Relaxed surfaces of W5Si3 (I4/mcm)

Miller indices refer to the conventional cell with roughly a = 9.6 Å, c = 4.9 Å. A slab's termination, or an adsorbate's site, needn't be the most stable one. Unless it was free, the lattice is the bulk crystal's, which may come from another functional.

A (101) slab with N added as an adsorbate (1 N, 12 Si and 20 W atoms), relaxed in RPBE with the first 17 atoms held:
33
Lattice="7.3069 0 0 0.8546 7.2567 0 0 0 22.9586" pbc="T T F"
W 3.573 0.323 6.533
Si 1.155 1.087 6.616
Si 5.094 2.378 6.718
Si 7.863 4.802 6.693
W 5.304 4.952 6.817
W 2.678 3.173 7.017
W 6.181 0.033 7.233
W 2.64 5.955 7.657
W 7.174 2.755 8.257
Si 4.95 6.555 8.837
W 2.813 1.494 9.019
W 4.538 3.95 9.031
Si 0.451 0.384 9.125
W 7.214 5.385 9.279
Si 1.895 3.852 9.512
W 5.348 1.243 9.963
W 2.813 6.014 10.496
Si 6.271 3.403 10.925
W 0.95 1.874 11.187
Si 7.708 6.883 11.332
W 3.623 3.3 11.426
W 5.359 5.765 11.42
Si 3.208 0.705 11.645
W 0.96 4.516 12.152
W 5.548 1.328 12.814
W 1.121 0.014 13.241
W 5.523 4.132 13.431
Si 3.074 4.926 13.623
W 2.84 2.377 13.705
Si 0.301 2.506 13.74
Si 7.051 6.145 13.839
W 4.606 6.949 13.979
N 4.286 1.471 14.63

A (101) slab with N added as an adsorbate (1 N, 12 Si and 20 W atoms), relaxed in RPBE with the first 17 atoms held:
33
Lattice="7.3069 0 0 0.8546 7.2567 0 0 0 22.9586" pbc="T T F"
W 3.573 0.323 6.533
Si 1.155 1.087 6.616
Si 5.094 2.378 6.718
Si 7.863 4.802 6.693
W 5.304 4.952 6.817
W 2.678 3.173 7.017
W 6.181 0.033 7.233
W 2.64 5.955 7.657
W 7.174 2.755 8.257
Si 4.95 6.555 8.837
W 2.813 1.494 9.019
W 4.538 3.95 9.031
Si 0.451 0.384 9.125
W 7.214 5.385 9.279
Si 1.895 3.852 9.512
W 5.348 1.243 9.963
W 2.813 6.014 10.496
Si 6.242 3.418 10.952
W 0.941 1.9 11.166
Si 7.715 6.888 11.34
W 3.64 3.289 11.394
W 5.351 5.79 11.485
Si 3.209 0.716 11.616
W 0.908 4.509 12.188
W 5.499 1.286 12.805
W 1.165 0.056 13.227
Si 3.118 4.962 13.4
W 2.913 2.327 13.632
W 5.533 4.134 13.561
Si 0.308 2.469 13.742
Si 7.221 6.225 13.948
W 4.68 6.896 14.014
N 5.905 5.613 14.968

A (101) slab (12 Si and 20 W atoms), relaxed in RPBE with the first 17 atoms held:
32
Lattice="7.3069 0 0 0.8546 7.2567 0 0 0 22.9586" pbc="T T F"
W 3.573 0.323 6.533
Si 1.155 1.087 6.616
Si 5.094 2.378 6.718
Si 7.863 4.802 6.693
W 5.304 4.952 6.817
W 2.678 3.173 7.017
W 6.181 0.033 7.233
W 2.64 5.955 7.657
W 7.174 2.755 8.257
Si 4.95 6.555 8.837
W 2.813 1.494 9.019
W 4.538 3.95 9.031
Si 0.451 0.384 9.125
W 7.214 5.385 9.279
Si 1.895 3.852 9.512
W 5.348 1.243 9.963
W 2.813 6.014 10.496
Si 6.266 3.405 10.949
W 0.95 1.872 11.181
Si 7.711 6.873 11.334
W 3.624 3.306 11.427
W 5.348 5.766 11.439
Si 3.211 0.703 11.622
W 0.984 4.501 12.203
W 5.519 1.301 12.801
W 1.978 7.227 13.228
W 5.481 4.083 13.44
W 2.854 2.306 13.639
Si 3.065 4.88 13.735
Si 0.294 2.458 13.766
Si 7.003 6.17 13.844
W 4.584 6.934 13.926

A (411) slab (30 Si and 50 W atoms), relaxed in r2SCAN:
80
Lattice="10.0584 0 0 0.9579 10.7699 0 0 0 24.5229" pbc="T T F"
Si 7.305 6.143 7.405
W 6.966 0.442 7.689
W 2.861 7.81 7.672
Si 10.305 8.485 7.697
Si 9.198 1.547 7.887
Si 2.678 1.507 7.963
W 4.969 5.091 8.103
Si 5.386 7.549 8.095
W 5.186 10.094 8.131
W 7.482 3.615 8.153
Si 2.291 5.459 8.208
W 0.636 3.538 8.273
W 7.657 8.619 8.293
W 2.059 10.308 8.279
W 5.192 2.043 8.52
W 9.615 6.151 8.764
W 3.285 3.419 9.529
W 9.658 10.277 9.498
Si 3.697 8.823 9.673
Si 5.915 0.027 9.888
W 1.371 7.65 9.928
W 7.063 6.179 10.045
W 0.644 1.859 10.11
Si 8.972 4.125 10.144
W 7.612 2.049 10.21
Si 5.745 4.041 10.159
W 3.904 6.311 10.217
W 3.17 0.514 10.353
Si 8.708 8.105 10.484
W 1.447 4.733 10.665
Si 1.869 10.111 10.732
W 5.959 8.621 10.758
W 5.074 2.051 11.542
W 9.634 6.015 11.729
Si 9.144 0.639 11.76
Si 2.328 2.644 11.893
W 7.818 10.241 12.096
W 7.096 4.475 12.209
Si 5.365 6.647 12.249
W 3.459 8.774 12.199
W 3.917 4.587 12.324
Si 2.011 6.713 12.274
W 10.338 8.885 12.314
W 9.617 3.119 12.427
Si 5.048 10.716 12.629
Si 7.333 1.952 12.763
W 7.801 7.345 12.794
W 1.344 0.539 12.981
Si 5.507 3.249 13.791
W 1.417 4.739 13.765
W 5.929 8.627 13.858
Si 8.727 5.255 14.039
W 3.248 2.077 14.17
W 8.864 0.541 14.313
W 3.472 7.049 14.306
W 5.774 0.731 14.413
Si 8.463 9.235 14.379
Si 1.631 9.319 14.364
W 10.371 7.181 14.478
Si 0.503 2.563 14.635
W 6.005 5.71 14.595
Si 3.679 4.537 14.85
W 7.777 3.083 15.025
W 4.091 9.941 14.994
W 7.819 7.209 15.759
W 1.227 0.547 16.002
W 5.317 3.053 16.244
W 9.778 4.741 16.23
W 6.74 9.822 16.249
Si 5.085 7.901 16.314
W 2.19 3.266 16.392
Si 1.99 5.811 16.428
W 2.407 8.269 16.419
W 9.952 9.746 16.37
Si 7.278 1.043 16.636
Si 3.74 1.083 16.56
W 9.511 2.148 16.834
Si 7.13 4.875 16.826
W 4.515 5.55 16.851
Si 10.129 7.217 17.118

A (312) slab (36 Si and 60 W atoms), relaxed in r2SCAN:
96
Lattice="7.2355 0 0 -3.3737 16.4699 0 0 0 26.4361" pbc="T T F"
Si -0.41 12.033 7.335
W -0.938 9.577 7.785
W 1.748 10.767 7.974
Si 4.857 2.765 8.147
Si 0.459 0.153 8.185
Si 1.262 8.315 8.212
W 2.628 1.532 8.286
W 3.86 8.491 8.266
W 1.797 16.394 8.393
W 4.431 11.338 8.501
W 0.971 13.843 8.636
Si 3.947 6.043 8.799
Si 0.442 4.974 9.135
W -0.939 7.187 9.093
Si -1.403 13.314 9.146
W -0.12 2.495 9.329
W 3.579 14.408 9.387
W -0.83 15.756 9.521
W 2.795 3.885 9.581
W 0.043 11.126 9.91
Si 2.366 12.27 9.989
Si -1.957 9.558 10.127
W 2.663 9.64 10.217
W 4.491 1.448 10.309
W 5.329 4.43 10.286
W 1.864 6.893 10.292
Si 1.891 1.754 10.74
Si 1.475 15.437 10.755
W 7.126 0.229 10.864
W 4.477 7.338 11.119
W 4.576 11.988 11.206
Si -0.383 6.24 11.298
Si -2.115 14.494 11.345
W 0.093 8.831 11.404
W 0.195 13.407 11.474
W 0.932 4.118 11.747
Si 6.205 2.595 11.938
Si 3.179 5.322 11.87
W 1.928 11.029 12.233
W 3.651 2.792 12.259
W 2.774 13.95 12.299
W -0.635 16.381 12.294
Si 2.354 8.484 12.547
Si -0.647 11.266 12.594
W 4.574 9.723 12.711
W 5.295 0.46 13.055
W 5.431 5.036 13.076
Si -1.249 7.573 13.196
Si -2.968 15.822 13.241
W 0.961 1.889 13.36
W 1.097 6.466 13.381
W -1.556 13.672 13.726
Si 3.666 12.129 13.842
Si 0.664 14.912 13.889
W 3.654 7.014 14.142
W 0.244 9.445 14.137
W 2.741 4.133 14.177
W 1.091 12.367 14.203
Si 0.187 4.331 14.498
Si 3.213 1.604 14.567
W 5.46 2.808 14.689
W 2.823 9.989 14.962
W 2.925 14.564 15.032
Si 6.775 0.685 15.138
Si 5.133 8.901 15.091
W -1.558 11.407 15.23
W -1.459 16.057 15.317
W -0.734 6.697 15.572
Si 4.501 5.172 15.696
Si 1.543 7.958 15.682
W 4.528 0.033 16.144
W 1.063 2.496 16.15
W 1.901 5.477 16.127
W 0.355 13.755 16.219
Si -2.26 13.837 16.309
Si 0.652 11.125 16.447
W 2.975 12.27 16.526
W 3.597 3.041 16.855
W 3.849 7.639 16.915
W -0.56 8.987 17.049
W -0.723 4.43 17.108
Si 5.95 1.952 17.301
Si 4.422 10.081 17.29
W -3.278 16.209 17.343
Si 2.445 0.883 17.637
W 2.047 9.553 17.801
W -1.412 12.057 17.935
W 1.221 7.001 18.044
W 3.764 5.393 18.15
W -0.842 14.905 18.17
Si 1.757 15.08 18.224
Si 1.535 4.161 18.289
Si -1.302 6.773 18.251
W 1.271 12.628 18.462
W 3.957 13.818 18.651
Si 3.429 11.362 19.101

A (211) slab (24 Si and 40 W atoms), relaxed in r2SCAN with the first 22 atoms held:
64
Lattice="7.2355 0 0 -2.5302 9.735 0 0 0 27.4497" pbc="T T F"
Si 6.185 2.102 11.703
W 3.618 2.375 11.97
Si -1.265 7.243 11.97
W 5.445 4.745 12.374
W 1.069 6.206 12.364
W 0.225 9.274 12.545
W 3.637 6.873 13.016
W 5.323 0.207 13.197
W 0.947 1.667 13.187
W 2.774 4.037 13.592
Si -2.109 8.904 13.592
Si 0.207 4.31 13.858
W 5.445 2.836 14.329
Si 3.196 1.612 14.414
Si 1.509 8.123 14.391
W -0.74 6.899 14.476
Si 4.498 5.425 14.947
Si 6.814 0.831 15.214
W 1.931 5.698 15.214
W 3.759 8.068 15.618
W -0.618 9.528 15.608
W 1.069 2.862 15.789
Si 0.862 7.55 7.51
Si 4.856 1.592 7.999
Si 3.915 5.012 8.035
W -1.003 5.99 8.125
W 2.66 0.308 8.225
Si -2.005 8.675 8.362
Si 0.421 3.903 8.551
W 2.762 8.691 8.672
W -0.079 1.458 9.117
W 2.797 2.913 9.156
W 1.831 5.983 9.333
W 5.312 3.56 9.747
W 4.498 6.691 9.973
W -0.006 8.148 9.97
W 4.496 0.636 10.347
Si -0.407 5.538 10.398
Si 1.89 1.027 10.645
Si 3.203 4.796 11.111
Si 2.361 7.971 11.12
W 4.607 9.291 11.086
W 0.932 3.56 11.222
W 4.499 0.399 16.282
W -0.734 5.006 16.42
W 3.646 3.56 16.498
Si 5.935 2.507 16.799
W 1.177 7.458 16.887
Si -1.443 7.651 17.082
Si 2.344 1.635 17.509
W 3.806 6.115 17.519
W 0.014 0.41 17.722
Si 1.49 4.916 17.652
Si 2.692 8.967 18.605
W 0.152 9.102 18.616
W 4.534 1.721 18.735
W 0.253 2.961 18.661
Si 5.285 4.131 18.785
W -0.537 6.2 18.934
W 2.891 3.714 19.336
W 2.088 6.697 19.365
W 4.964 8.19 19.48
W 1.65 1.315 19.904
Si 4.313 5.791 20.218
